Relaxed structures: amorphous SiO2/HfO2 with an oxide layer of 50% Ba and 50% Gd

Each slab has the added oxide between SiO2 below and HfO2 above. Learned potentials melted, quenched and relaxed it. DFT then relaxed only its middle, for up to 12 steps.

A slab (Ba4Gd4Hf24O106Si24), relaxed in r2SCAN:
162
Lattice="10.5 0 0 0 10.5 0 0 0 30" pbc="T T F"
O 4.412 6.795 5.489
O 7.144 5.593 5.59
O 6.762 8.245 5.628
O 9.366 8.758 5.637
O 7.743 0.365 5.823
O 1.712 7.989 5.819
O 1.966 5.513 6.025
Si 6.051 6.814 6.004
O 9.973 4.476 6.071
Si 2.872 6.86 6.209
Si 7.913 9.271 6.217
O 7.751 3.126 6.368
Si 8.308 4.665 6.394
O 5.55 1.588 6.498
Si 0.274 8.526 6.457
Si 7.18 1.645 6.698
Si 0.908 4.649 6.931
O 0.64 10.018 6.948
O 3.124 0.401 7.049
O 1.903 3.441 7.454
Si 4.538 0.977 7.616
O 5.881 6.712 7.616
O 10.245 7.582 7.656
O 8.402 5.485 7.791
O 3.268 7.054 7.787
Si 1.796 0.036 7.919
O 7.734 9.245 7.866
O 4.245 4.676 7.991
O 7.498 1.3 8.276
O 0.429 5.288 8.363
Si 4.544 6.226 8.374
Si 9.655 6.299 8.441
Si 3.195 3.532 8.466
O 5.365 10.351 8.467
O 4.045 2.17 8.574
O 1.057 1.199 8.814
Si 6.973 10.341 8.825
O 2.264 9.379 8.964
O 2.636 3.963 9.936
O 4.906 6.498 9.896
O 9.313 6.602 9.966
Si 0.578 1.103 10.375
O 7.181 10.195 10.385
O 9.461 0.915 10.452
Si 2.035 9.057 10.55
Ba 8.214 3.489 10.678
O 1.042 7.785 10.791
O 0.848 2.495 11.104
Si 9.976 7.521 11.146
O 1.308 10.391 11.139
O 9.266 8.943 11.188
O 3.437 8.858 11.272
Si 8.529 10.346 11.32
Si 2.062 3.575 11.434
Si 5.507 6.196 11.378
O 5.861 2.755 11.507
O 6.938 5.507 11.6
O 4.414 5.146 11.974
O 3.307 2.837 12.21
O 5.529 7.602 12.185
Si 4.757 3.599 12.349
O 1.309 4.546 12.444
O 9.596 6.763 12.502
Si 4.349 8.64 12.605
O 8.139 0.405 12.73
O 8.664 3.363 13.248
Gd 6.199 1.229 13.307
O 4.929 9.971 13.25
O 3.484 7.836 13.715
O 5.392 3.587 13.856
Gd 7.354 4.881 13.889
Gd 0.166 3.631 14.13
Si 9.863 7.062 14.094
O 0.932 7.379 14.135
O 0.791 1.591 14.687
O 9.448 5.611 14.729
Si 2.26 8.027 14.748
O 8.926 8.189 14.729
O 2.085 9.661 14.874
O 6.058 1.271 15.407
Si 1.193 0.347 15.613
O 7.433 4.353 16.007
O 2.711 7.328 16.11
Ba 4.671 9.834 16.205
Ba 8.456 1.67 16.346
O 10.389 10.132 16.295
O 10.223 3.673 16.534
Ba 4.91 3.383 16.614
Hf 8.979 8.589 16.73
O 2.1 0.771 16.934
Hf 8.966 5.27 16.931
O 10.334 6.92 16.901
O 2.275 4.666 17.064
O 7.68 7.042 17.172
O 7.502 9.856 17.278
Hf 1.709 6.582 17.722
Hf 1.129 3.453 18.12
O 2.111 8.548 18.347
O 4.995 1.213 18.397
O 5.203 5.223 18.472
O 9.927 8.999 18.508
O 0.096 1.632 18.607
O 5.554 8.527 18.638
Hf 1.117 10.274 18.555
O 8.08 4.952 18.726
O 0.258 5.127 18.701
Hf 6.495 6.688 18.834
O 7.749 1.693 18.921
Hf 6.552 0.011 19.003
O 2.792 3.223 19.39
O 2.725 6.325 19.485
O 2.605 0.178 19.815
Gd 3.714 8.511 20.011
Hf 3.99 1.608 20.108
Hf 4.065 4.981 20.1
Hf 9.255 1.462 20.156
Hf 9.371 5.268 20.207
O 7.963 7.015 20.165
Hf 9.227 8.57 20.301
O 7.961 10.13 20.365
O 10.027 3.344 20.621
O 5.194 6.677 20.633
O 0.021 10.319 20.616
O 5.076 3.281 20.716
O 10.46 6.907 20.7
O 5.196 10.432 20.654
O 3.958 1.581 22.323
O 9.212 1.58 22.299
O 3.957 5.08 22.322
O 9.21 5.079 22.299
O 3.957 8.58 22.323
O 9.21 8.579 22.299
O 1.24 1.573 22.509
O 6.485 1.582 22.507
O 1.239 5.075 22.506
O 6.484 5.08 22.508
O 1.239 8.575 22.509
O 6.482 8.581 22.509
Hf 0.125 3.324 22.784
Hf 5.37 3.33 22.805
Hf 0.124 6.825 22.785
Hf 5.37 6.829 22.805
Hf 0.125 10.325 22.787
Hf 5.37 10.331 22.804
Hf 2.705 1.574 23.906
Hf 7.962 1.579 23.887
Hf 2.704 5.074 23.904
Hf 7.962 5.078 23.887
Hf 2.705 8.574 23.906
Hf 7.961 8.579 23.887
O 1.557 3.324 24.322
O 4 3.328 24.28
O 6.815 3.331 24.323
O 9.255 3.326 24.255
O 1.557 6.824 24.323
O 4 6.826 24.279
O 6.815 6.829 24.321
O 9.254 6.83 24.254
O 1.557 10.324 24.327
O 4 10.328 24.279
O 6.814 10.332 24.322
O 9.252 10.329 24.255

A slab (Ba4Gd4Hf24O106Si24), relaxed in r2SCAN:
162
Lattice="10.5 0 0 0 10.5 0 0 0 30" pbc="T T F"
O 4.008 6.889 5.484
O 0.987 2.714 5.622
O 1.86 5.415 5.61
O 1.375 8.033 5.668
O 0.278 0.039 5.814
O 5.607 4.732 5.854
O 6.736 7.254 5.868
O 9.162 8.438 6.022
Si 2.464 6.873 6.08
O 5.872 1.86 6.205
Si 0.933 4.253 6.243
Si 5.41 6.345 6.178
O 9.908 4.815 6.349
Si 0.179 8.973 6.321
Si 1.073 1.298 6.473
O 6.916 9.828 6.467
O 2.594 0.757 6.694
Si 6.163 3.413 6.671
O 7.766 3.491 6.69
Si 7.649 8.38 6.659
Si 6.219 0.589 7.202
Si 8.824 4.387 7.489
O 2.664 7.051 7.7
O 1.383 4.031 7.773
O 5.21 6.527 7.776
O 4.829 0.07 7.898
O 0.377 8.959 7.919
O 0.527 1.597 8.003
Si 3.307 0.58 8.149
O 5.564 3.476 8.172
O 8.032 5.595 8.169
O 7.292 1.156 8.314
O 7.77 8.082 8.27
Si 3.836 6.4 8.627
O 9.531 3.603 8.729
O 3.392 2.081 8.772
Si 0.557 3.048 8.752
O 3.46 4.846 8.75
Si 4.21 3.451 9.036
O 2.446 10.055 9.112
Si 8.022 6.805 9.246
Si 1.07 9.2 9.328
Si 7.441 1.472 9.907
O 4.162 7.16 10.004
O 9.417 6.907 10.059
O 1.405 7.811 10.092
O 1.144 2.989 10.253
O 6.792 6.586 10.258
O 0.131 9.929 10.388
O 8.928 1.224 10.479
O 7.095 2.984 10.467
O 4.437 3.384 10.608
O 6.382 0.551 10.713
O 0.948 5.475 10.983
Si 0.277 6.968 10.982
Si 5.468 7.112 11.034
Si 9.552 0.042 11.434
O 5.707 8.694 11.388
Si 1.172 4.002 11.531
O 8.254 9.565 11.784
Si 6.648 9.928 11.882
Si 6.976 3.349 12.029
Si 3.963 2.86 12.051
Ba 3.046 9.228 12.189
O 5.014 6.354 12.33
O 2.577 3.78 12.365
O 7.849 4.722 12.383
O 0.179 7.565 12.439
O 3.541 1.392 12.451
O 10.439 3.586 12.527
O 10.301 0.39 12.79
O 5.497 3.204 12.759
O 7.975 2.497 13.089
Si 9.001 3.843 13.252
O 6.15 10.429 13.308
Ba 1.495 1.641 14.181
O 2.117 9.547 14.42
Ba 5.794 5.48 14.467
Ba 10.11 8.838 14.516
O 9.246 4.369 14.705
Gd 6.091 1.461 14.859
O 4.272 3.297 15.407
O 7.759 0.635 15.91
O 4.546 7.246 15.985
O 4.521 0.655 16.14
O 7.336 6.823 16.052
Gd 3.129 9.357 16.366
Gd 8.672 5.248 16.645
O 1.909 0.886 16.686
Gd 2.979 5.861 16.69
Hf 3.516 2.26 16.888
O 7.015 3.914 16.875
O 1.583 7.609 16.883
O 2.063 3.826 17.008
Hf 6.043 7.373 17.529
O 10.029 9.903 17.669
Hf 8.115 10.477 17.683
O 7.157 8.879 18.008
O 4.5 8.665 18.174
O 4.879 2.722 18.332
O 10.151 5.424 18.331
O 4.804 5.681 18.285
O 10.296 2.464 18.387
Hf 0.87 0.644 18.496
Hf 6.301 4.209 18.677
O 2.146 5.882 18.722
O 7.418 6.074 18.699
O 2.387 2.01 18.947
Hf 1.205 3.965 18.86
Hf 1.152 7.682 18.918
O 2.087 9.56 18.935
O 7.754 1.242 19.133
O 7.873 3.912 19.91
Hf 9.015 5.683 19.997
Hf 3.932 9.124 20.003
Hf 9.114 2.262 20.064
Hf 3.937 2.425 20.12
Hf 3.724 5.873 20.123
O 2.652 4.081 20.288
O 10.217 7.334 20.275
O 4.636 0.526 20.431
O 0.012 0.778 20.405
O 2.563 7.585 20.353
O 5.158 4.117 20.517
O 10.347 4.081 20.519
O 5.075 7.485 20.531
O 3.886 2.297 22.167
O 9.136 2.3 22.156
O 3.886 5.796 22.167
O 9.14 5.802 22.153
O 3.882 9.304 22.168
O 9.136 9.311 22.153
O 1.168 2.301 22.359
O 6.414 2.298 22.361
O 1.168 5.798 22.355
O 6.414 5.801 22.354
O 1.165 9.303 22.36
O 6.412 9.301 22.355
Hf 0.052 0.553 22.641
Hf 0.053 4.049 22.638
Hf 5.301 4.049 22.648
Hf 5.3 7.55 22.648
Hf 0.055 7.55 22.637
Hf 5.297 0.55 22.651
Hf 7.891 2.299 23.744
Hf 7.89 5.801 23.738
Hf 7.889 9.301 23.739
Hf 2.638 2.298 23.753
Hf 2.637 5.796 23.751
Hf 2.636 9.3 23.754
O 3.933 0.549 24.129
O 9.185 0.553 24.116
O 3.934 4.045 24.123
O 9.185 4.051 24.109
O 3.935 7.548 24.124
O 9.187 7.553 24.106
O 6.744 0.548 24.172
O 1.49 0.551 24.174
O 1.49 4.05 24.174
O 6.745 4.053 24.169
O 1.492 7.547 24.169
O 6.746 7.552 24.167

A slab (Ba4Gd4Hf24O106Si24), relaxed in r2SCAN:
162
Lattice="10.5 0 0 0 10.5 0 0 0 30" pbc="T T F"
O 7.545 0.778 5.425
O 10.329 0.141 5.541
O 1.851 8.677 5.653
O 4.796 1.503 5.769
O 2.276 0.732 5.919
O 6.737 3.185 5.937
O 2.401 5.958 5.87
O 8.548 8.969 6.148
Si 8.825 0.057 6.153
Si 6.364 1.635 6.182
O 4.416 7.71 6.154
Si 1.202 10.078 6.246
O 6.147 5.694 6.348
Si 2.773 7.508 6.306
O 2.776 3.269 6.429
Si 3.366 1.736 6.535
Si 2.027 4.667 6.838
O 0.393 4.509 6.885
Si 6.69 4.343 7.049
O 9.346 6.672 7.089
Si 5.548 6.995 7.11
Si 8.456 7.984 7.414
O 8.212 4.478 7.592
O 6.854 7.806 7.622
O 8.913 0.657 7.685
Si 9.656 5.201 7.7
O 6.475 1.238 7.764
O 0.888 9.844 7.836
O 2.497 7.604 7.905
O 3.584 1.217 8.051
O 5.593 3.934 8.191
O 2.55 5.073 8.326
O 4.798 6.534 8.47
Si 7.773 1.135 8.747
O 9.142 8.653 8.718
Si 3.217 6.475 8.816
Si 0.05 9.358 9.139
O 10.115 5.268 9.248
O 7.645 2.651 9.362
Si 3.716 1.418 9.636
Si 6.148 3.343 9.617
O 0.897 8.288 10.034
O 10.19 0.096 10.117
O 7.431 0.276 10.077
O 4.966 2.353 10.094
O 2.305 1.99 10.182
O 4.054 10.466 10.275
O 3.139 6.528 10.406
O 6.45 4.438 10.785
Si 10.215 4.982 10.846
O 0.98 4.029 11.194
O 8.952 4.176 11.399
Si 1.605 2.563 11.534
O 10.248 6.473 11.561
Si 0.689 7.826 11.595
Si 7.263 0.732 11.661
Si 10.141 0.136 11.758
O 4.41 8.383 11.789
Si 4.421 10.001 11.779
Si 3.472 7.02 11.929
O 7.146 2.293 12.037
Si 7.468 3.896 12.004
O 0.489 1.477 12.077
O 5.984 10.363 12.177
Ba 6.853 7.208 12.324
O 0.056 9.151 12.283
O 8.633 0.228 12.353
O 2.002 7.463 12.447
O 2.733 2.72 12.669
O 3.357 0.115 12.809
O 4.319 6.044 12.836
O 7.319 4.765 13.319
Si 3.231 1.523 13.716
O 4.643 1.788 14.354
O 1.959 1.389 14.712
O 6.586 7.233 14.65
Gd 4.687 6.013 15.136
O 0.782 9.067 15.282
Gd 8.15 5.517 15.419
O 10.354 5.878 15.595
O 3.58 7.687 15.721
O 8.662 3.334 15.822
Ba 0.878 3.646 15.819
Ba 5.436 9.481 15.794
Hf 1.361 0.097 16.175
Gd 1.443 7.296 16.312
O 6.257 5.136 16.507
O 3.093 4.978 16.594
Ba 5.027 2.598 16.675
O 3.28 0.314 16.881
O 7.091 0.749 17.013
O 10.3 1.104 16.983
Hf 8.526 2.152 17.331
O 1.339 9.469 18.003
O 1.345 6.431 18.39
O 8.634 6.78 18.378
O 1.263 3.882 18.593
O 8.687 4.13 18.567
Hf 2.997 5.162 18.589
O 5.127 9.358 18.568
O 6.935 2.483 18.662
O 4.743 4.064 18.726
Gd 6.655 5.421 18.685
O 8.406 9.692 18.787
Hf 3.164 10.318 18.88
Hf 6.59 0.288 19.121
Hf 10.12 5.616 19.096
Hf 10.324 10.396 19.068
O 4.543 1.284 19.218
O 4.177 6.655 19.188
O 9.551 1.727 19.417
O 1.643 1.018 19.622
O 6.697 7.003 20.204
Hf 8.439 8.051 20.207
Hf 1.256 2.854 20.28
Hf 5.088 2.87 20.307
Hf 8.231 2.945 20.322
Hf 4.997 8.113 20.275
O 3.047 3.818 20.61
O 9.849 6.717 20.62
O 3.361 9.357 20.618
O 10.115 4.013 20.735
O 6.634 4.222 20.716
O 6.624 9.443 20.719
O 10.045 9.491 20.738
O 6.716 1.555 20.773
O 1.373 2.958 22.391
O 4.874 2.957 22.388
O 8.376 2.959 22.386
O 1.366 8.209 22.383
O 4.875 8.207 22.383
O 8.385 8.209 22.383
O 1.373 0.236 22.578
O 4.874 0.233 22.579
O 8.376 0.236 22.575
O 1.371 5.484 22.579
O 4.873 5.482 22.58
O 8.374 5.485 22.575
Hf 3.121 4.368 22.873
Hf 6.624 4.369 22.87
Hf 10.122 4.367 22.871
Hf 3.121 9.622 22.866
Hf 6.627 9.62 22.865
Hf 10.124 9.617 22.868
Hf 1.373 1.702 23.973
Hf 4.875 1.704 23.97
Hf 8.376 1.703 23.968
Hf 1.37 6.956 23.967
Hf 4.874 6.955 23.967
Hf 8.375 6.955 23.966
O 3.124 2.998 24.346
O 6.625 2.997 24.341
O 10.12 2.995 24.344
O 3.12 8.248 24.334
O 6.626 8.247 24.335
O 10.124 8.246 24.346
O 3.123 0.556 24.394
O 6.625 0.555 24.393
O 10.124 0.552 24.396
O 3.122 5.809 24.395
O 6.624 5.807 24.393
O 10.121 5.803 24.395

A slab (Ba4Gd4Hf24O106Si24), relaxed in r2SCAN:
162
Lattice="10.5 0 0 0 10.5 0 0 0 29" pbc="T T F"
O 3.939 5.173 5.024
O 6.318 6.711 5.001
O 8.316 8.392 5.18
O 9.181 1.003 5.321
O 1.421 1.264 5.255
O 1.202 4.577 5.32
O 3.978 0.631 5.456
O 8.992 4.563 5.518
O 10.44 6.802 5.527
O 5.67 9.144 5.488
O 0.269 9.429 5.456
O 6.534 1.057 5.68
Si 5.37 5.598 5.693
Si 0.126 0.5 5.839
O 6.305 4.277 5.849
Si 6.825 8.054 5.763
Si 2.709 4.539 5.912
Si 9.786 8.22 5.886
Si 10.389 5.257 6
Si 5.329 0.082 6.13
Si 2.78 1.459 6.124
O 3.137 3.019 6.209
Si 7.97 1.132 6.403
Si 7.769 4.099 6.508
O 8.038 2.604 7.038
O 4.993 6.322 7.093
O 2.613 5.385 7.296
O 7.034 8.044 7.391
O 0.086 0.824 7.451
O 9.595 8.329 7.502
O 8.042 10.459 7.515
O 2.591 0.856 7.625
O 10.423 5.112 7.635
O 5.168 0.045 7.753
O 7.86 4.992 7.857
Si 3.793 6.082 8.137
Si 8.206 8.943 8.08
O 2.757 7.487 8.382
Si 1.27 0.757 8.552
Si 9.235 4.966 8.727
O 1.341 9.745 9.14
Si 5.157 10.321 9.398
Si 1.889 8.284 9.521
O 9.449 3.641 9.598
O 4.417 6.047 9.614
O 9.015 6.197 9.688
O 5.385 8.648 9.661
O 8.506 8.759 9.693
O 1.243 1.831 9.762
O 6.554 0.481 10.002
O 3.902 0.268 10.223
O 0.526 7.68 10.221
Si 9.422 7.568 10.348
Si 4.469 7.54 10.367
O 3 8.203 10.73
Si 9.243 3.332 11.167
O 8.225 2.109 11.343
Si 1.402 1.999 11.385
Si 6.987 1.025 11.481
O 0.235 3.095 11.827
O 4.96 7.049 11.847
O 2.913 2.431 11.946
O 8.615 4.634 11.884
O 5.627 1.807 12.045
O 2.516 5.731 12.009
O 9.038 7.36 11.959
O 0.96 0.652 12.145
O 4.858 4.379 12.167
Si 4.437 2.816 12.55
Si 4.037 5.779 12.461
O 7.574 10.38 12.46
Ba 3.233 10.1 12.7
Si 8.695 5.934 12.823
Gd 9.931 9.814 13.141
O 1.196 8.645 13.474
O 7.365 6.074 13.705
Gd 1.494 6.586 13.755
O 9.876 5.724 13.924
Ba 6.347 8.559 13.959
O 4.046 6.11 14.059
O 4.476 2.837 14.152
Gd 5.651 4.636 14.799
O 9.952 0.608 14.911
O 8.955 8.464 15.086
O 4.397 10.059 15.129
Ba 0.155 3.107 15.232
O 7.694 4.009 15.729
O 1.327 5.633 15.741
Gd 8.542 6.242 15.869
O 6.428 6.844 15.956
O 7.092 10.295 16.015
Hf 9.009 10.072 16.252
Hf 5.296 0.137 16.672
O 4.576 4.922 16.733
O 2.336 3.121 16.75
Hf 2.59 5.17 17.085
O 6.191 2.028 17.475
O 9.042 1.69 17.613
Hf 7.705 3.322 17.572
Hf 5.35 6.647 17.567
O 9.527 4.64 17.657
O 10.128 9.306 17.735
O 3.338 6.895 17.754
O 5.142 8.874 17.798
O 3.989 1.053 18.066
O 6.941 5.268 18.073
Ba 2.366 9.088 18.515
Hf 2.642 2.454 18.555
O 7.62 8.123 18.614
O 1.209 1.188 18.907
O 1.811 4.416 18.892
O 0.476 6.964 18.973
Hf 10.475 5.062 19.339
Hf 9.437 8.251 19.27
Hf 9.86 1.347 19.396
O 6.858 0.156 19.509
Hf 5.55 1.646 19.482
Hf 5.975 8.926 19.646
O 6.86 3.276 19.684
O 5.508 6.71 19.713
O 4.01 2.93 20.021
Hf 6.903 5.258 20.037
O 9.578 3.214 20.055
O 8.793 6.286 20.112
O 4.341 10.074 20.149
O 9.433 10.066 20.15
O 0.204 1.369 21.702
O 5.455 1.37 21.704
O 0.205 4.878 21.699
O 5.455 4.875 21.703
O 0.206 8.376 21.701
O 5.455 8.376 21.703
O 2.928 1.379 21.897
O 8.177 1.38 21.897
O 2.928 4.878 21.898
O 8.176 4.879 21.896
O 2.928 8.378 21.896
O 8.179 8.377 21.897
Hf 4.042 3.129 22.19
Hf 9.291 3.13 22.186
Hf 4.043 6.63 22.187
Hf 9.293 6.629 22.184
Hf 4.043 10.128 22.186
Hf 9.293 10.129 22.184
Hf 1.457 1.376 23.286
Hf 6.707 1.376 23.288
Hf 1.456 4.878 23.285
Hf 6.708 4.878 23.288
Hf 1.457 8.377 23.286
Hf 6.709 8.377 23.287
O 0.164 3.13 23.655
O 2.605 3.128 23.713
O 5.414 3.128 23.661
O 7.855 3.129 23.713
O 0.164 6.63 23.658
O 2.605 6.628 23.711
O 5.414 6.632 23.659
O 7.856 6.626 23.712
O 0.164 10.128 23.658
O 2.604 10.128 23.71
O 5.415 10.129 23.659
O 7.856 10.127 23.71

A slab (Ba4Gd4Hf24O106Si24), relaxed in r2SCAN:
162
Lattice="10.5 0 0 0 10.5 0 0 0 30" pbc="T T F"
O 1.486 5.811 5.436
O 1.448 0.438 5.73
O 2.027 2.975 5.692
O 0.643 8.482 5.793
O 9.312 0.175 6.111
O 3.98 1.221 6.107
Si 1.259 4.335 6.149
O 10.128 4.132 6.189
O 6.756 0.891 6.273
Si 1.515 7.2 6.345
Si 2.407 1.551 6.426
O 5.111 9.277 6.354
Si 0.287 9.986 6.352
O 3.102 7.544 6.559
Si 5.26 0.381 6.678
Si 8.188 0.898 7.085
Si 4.492 8.036 7.237
O 8.543 2.497 7.412
Si 9.067 4.085 7.444
O 7.865 5.227 7.366
O 5.612 6.841 7.433
O 1.867 4.511 7.653
O 0.76 6.857 7.751
O 0.387 9.993 7.975
O 2.063 1.444 8.056
Si 6.961 6.324 8.231
O 5.217 0.581 8.279
O 8.077 10.421 8.43
Si 0.943 5.465 8.573
O 10.018 4.666 8.695
O 7.754 7.709 8.664
O 4.125 8.691 8.694
Si 0.948 0.635 8.976
O 10.284 1.714 9.338
Si 7.74 9.175 9.425
Si 4.861 9.972 9.387
O 6.651 5.498 9.586
O 8.191 3.275 9.957
O 6.235 9.365 9.98
O 1.533 5.506 10.078
O 1.403 10.466 10.324
Si 9.508 2.479 10.54
Si 6.958 4.186 10.496
O 5.47 3.504 10.557
O 8.68 9.356 10.734
O 4.082 10.494 10.682
O 0.17 3.429 11.219
O 2.908 3.793 11.441
Si 1.406 4.462 11.352
O 8.893 1.404 11.579
Si 4.455 3.387 11.828
Ba 3.749 6.935 11.903
Si 1.438 9.939 11.861
O 7.419 4.539 11.996
O 1.989 8.5 12.002
Si 8.908 10.332 12.049
Si 4.001 0.411 12.261
O 4.598 1.904 12.386
O 10.455 10.026 12.513
O 2.384 0.577 12.62
O 1.213 5.455 12.607
O 6.14 6.774 12.64
O 4.985 4.429 12.978
Si 6.438 5.293 13.06
O 4.527 9.964 13.409
O 8.119 9.996 13.394
Si 0.831 5.479 14.207
O 9.742 5.127 14.4
O 7.039 5.063 14.569
O 3.693 6.67 14.584
Gd 9.844 8.954 14.683
O 1.088 7.03 14.809
Ba 5.87 8.214 14.781
O 8.378 7.31 14.905
O 1.625 4.352 14.991
Gd 2.998 0.414 15.151
Si 8.436 5.753 15.211
O 0.839 10.424 15.325
O 4.506 1.835 15.477
Ba 6.955 1.221 15.728
Si 2.611 7.204 15.66
Ba 4.19 4.255 15.901
O 2.991 8.744 16.087
O 9.447 2.151 16.443
O 9.162 9.656 16.625
O 8.633 5.313 16.728
Gd 0.193 3.882 16.77
O 6.439 9.453 16.751
O 2.47 6.213 16.928
Hf 0.073 0.628 17.027
O 1.757 1.989 17.014
Hf 7.708 9.153 18.148
O 6.822 7.288 18.358
O 6.842 0.831 18.463
O 1.551 4.176 18.546
Gd 3.123 9.18 18.479
O 4.062 0.737 18.565
O 6.842 3.943 18.554
O 4.044 4.002 18.594
O 4.243 7.277 18.647
O 9.268 7.45 18.633
O 9.318 0.727 18.724
O 9.431 3.925 18.727
O 1.268 10.476 18.689
Hf 2.827 2.344 18.831
Hf 8.059 5.733 18.819
Hf 2.749 5.896 19.046
Hf 8.005 2.335 19.127
O 1.668 7.7 19.13
O 6.659 9.28 19.967
Hf 5.467 0.542 20.075
Hf 5.57 7.495 20.101
Hf 0.097 0.562 20.219
O 1.375 2.229 20.21
Hf 0.277 4.017 20.227
Hf 5.446 4.022 20.151
Hf 0.027 7.403 20.17
O 6.636 5.736 20.334
O 6.616 2.286 20.534
O 1.332 5.709 20.508
O 4.096 2.298 20.6
O 4.098 5.691 20.643
O 9.309 5.702 20.584
O 4.187 9.289 20.566
O 9.372 2.272 20.704
O 9.778 9.252 20.666
O 0.065 0.507 22.285
O 5.318 0.498 22.297
O 0.067 4.005 22.288
O 5.322 4 22.294
O 0.069 7.502 22.289
O 5.322 7.492 22.3
O 2.791 0.493 22.481
O 8.038 0.508 22.488
O 2.792 3.992 22.482
O 8.04 4.01 22.493
O 2.796 7.491 22.488
O 8.04 7.504 22.492
Hf 3.908 2.244 22.774
Hf 9.153 2.257 22.773
Hf 3.91 5.741 22.777
Hf 9.155 5.756 22.777
Hf 3.908 9.244 22.779
Hf 9.153 9.257 22.772
Hf 1.318 0.495 23.869
Hf 6.569 0.503 23.882
Hf 1.319 3.993 23.872
Hf 6.569 4.003 23.884
Hf 1.32 7.493 23.873
Hf 6.571 7.5 23.886
O 0.026 2.253 24.245
O 0.022 9.256 24.243
O 2.467 2.241 24.295
O 5.275 2.252 24.251
O 7.718 2.254 24.304
O 2.464 5.74 24.296
O 5.272 5.744 24.259
O 0.023 5.751 24.25
O 7.717 5.756 24.31
O 2.463 9.243 24.296
O 5.272 9.25 24.258
O 7.715 9.254 24.301

A slab (Ba4Gd4Hf24O106Si24), relaxed in r2SCAN:
162
Lattice="10.5 0 0 0 10.5 0 0 0 30" pbc="T T F"
O 3.78 10.468 5.421
O 1.109 0.936 5.5
O 9.047 0.356 5.711
O 6.567 9.819 5.68
O 8.426 7.992 5.838
Si 2.573 0.771 6.181
Si 8.095 9.594 6.212
Si 10.237 1.318 6.335
O 10.096 2.97 6.345
O 6.473 6.124 6.337
Si 5.128 10.182 6.346
O 3.135 2.263 6.519
O 8.878 5.301 6.584
Si 7.968 6.648 6.694
O 5.051 3.951 6.865
O 5.435 1.147 7.027
O 4.681 8.892 7.231
Si 4.541 2.48 7.316
Si 9.962 4.317 7.308
Si 5.628 5.337 7.488
O 0.673 5.413 7.587
O 2.347 10.496 7.617
O 8.275 9.634 7.825
O 10.433 0.871 7.89
O 2.32 7.533 8.006
O 4.578 6.407 8.095
Si 3.906 7.888 8.244
O 7.896 7.128 8.263
Si 0.96 6.769 8.481
O 10.276 7.886 8.469
Si 1.273 0.52 8.721
O 6.603 4.826 8.686
O 9.624 3.639 8.754
Si 8.754 8.41 8.777
O 4.354 2.448 8.922
O 1.829 1.832 9.467
O 4.191 8.308 9.782
O 0.932 9.864 9.802
Si 3.181 2.549 10.013
O 1.223 6.283 9.994
Si 9.405 3.867 10.324
O 2.778 4.096 10.281
Si 6.786 5.136 10.282
O 8.533 8.788 10.353
O 8.415 5.137 10.559
O 6.122 6.577 10.605
O 8.847 2.432 10.771
Si 1.626 5.032 10.917
Si 5.18 7.839 10.99
O 0.257 4.201 11.175
O 3.674 1.78 11.332
O 6.235 3.996 11.29
O 6.134 9.098 11.309
Si 0.852 9.826 11.412
Si 7.702 9.273 11.731
O 0.138 0.743 11.902
O 2.417 9.967 11.936
Si 9.189 1.499 12.032
O 8.056 0.345 12.068
O 2.136 5.66 12.309
O 4.243 7.423 12.264
O 0.3 8.711 12.397
Si 3.378 0.653 12.453
Si 6.077 4.247 12.942
O 4.544 4.867 12.925
Si 3.566 6.118 12.979
O 7.952 8.528 13.136
O 4.659 0.219 13.294
O 9.283 2.546 13.266
O 7.179 5.235 13.503
Ba 9.398 6.349 13.527
O 2.508 1.376 13.684
O 5.925 2.864 13.806
Gd 1.088 10.028 14.263
O 3.156 6.487 14.491
Hf 4.288 1.996 14.566
Si 9.921 2.578 14.779
O 0.711 3.599 15.016
O 10.206 0.989 15.058
Gd 8.28 9.547 15.239
O 3.693 3.688 15.43
O 10.209 8.602 15.39
Ba 4.734 8.547 15.566
Hf 2.241 5.01 15.681
O 8.847 3.242 15.814
O 2.175 9.255 16.024
O 4.719 0.949 16.089
O 0.441 6.079 16.06
O 7.323 8.051 16.462
O 7.797 0.562 16.728
Ba 6.447 2.883 16.848
Hf 0.945 7.91 16.838
O 2.708 6.764 17.047
Gd 10.225 4.029 17.33
O 1.952 4.081 17.446
Ba 2.985 0.431 18.07
Gd 8.133 7.574 18.448
O 9.717 9.23 18.394
O 9.742 2.052 18.536
Hf 8.35 0.471 18.557
O 9.604 5.733 18.608
O 4.489 8.812 18.575
O 4.223 2.566 18.756
O 4.449 5.57 18.767
Hf 3.235 7.259 18.946
O 1.577 8.45 18.853
O 6.855 1.59 19.126
Hf 3.006 4.121 19.14
O 7.226 9.474 19.355
O 1.971 5.92 19.822
O 1.304 3.523 19.95
O 6.689 7.132 20.042
O 1.328 0.464 20.128
O 6.628 3.971 20.073
Hf 0.217 9.287 20.216
Hf 5.479 2.279 20.303
Hf 5.561 9.025 20.273
Hf 0.063 2.057 20.365
Hf 0.08 5.51 20.353
Hf 5.63 5.546 20.432
O 4.67 0.347 20.723
O 9.352 0.315 20.734
O 4.209 7.412 20.827
O 9.824 7.41 20.757
O 4.147 3.944 20.91
O 9.513 3.86 20.897
O 0.213 2.123 22.463
O 5.466 2.123 22.468
O 0.216 5.619 22.461
O 5.465 5.625 22.469
O 0.215 9.12 22.463
O 5.469 9.12 22.467
O 2.941 2.126 22.665
O 8.186 2.124 22.656
O 2.939 5.627 22.663
O 8.188 5.627 22.656
O 2.938 9.128 22.665
O 8.19 9.124 22.657
Hf 9.303 0.376 22.945
Hf 9.303 3.875 22.943
Hf 9.305 7.375 22.944
Hf 4.054 0.376 22.956
Hf 4.055 3.878 22.953
Hf 4.052 7.378 22.955
Hf 1.467 2.125 24.049
Hf 1.466 5.623 24.049
Hf 6.72 2.123 24.051
Hf 6.722 5.625 24.05
Hf 1.465 9.124 24.05
Hf 6.722 9.122 24.051
O 0.174 0.375 24.418
O 5.428 0.374 24.425
O 0.173 3.875 24.417
O 5.427 3.877 24.426
O 0.173 7.375 24.418
O 5.426 7.38 24.425
O 2.614 0.376 24.48
O 7.869 0.374 24.472
O 2.615 3.875 24.477
O 7.867 3.875 24.469
O 2.612 7.375 24.478
O 7.87 7.373 24.474
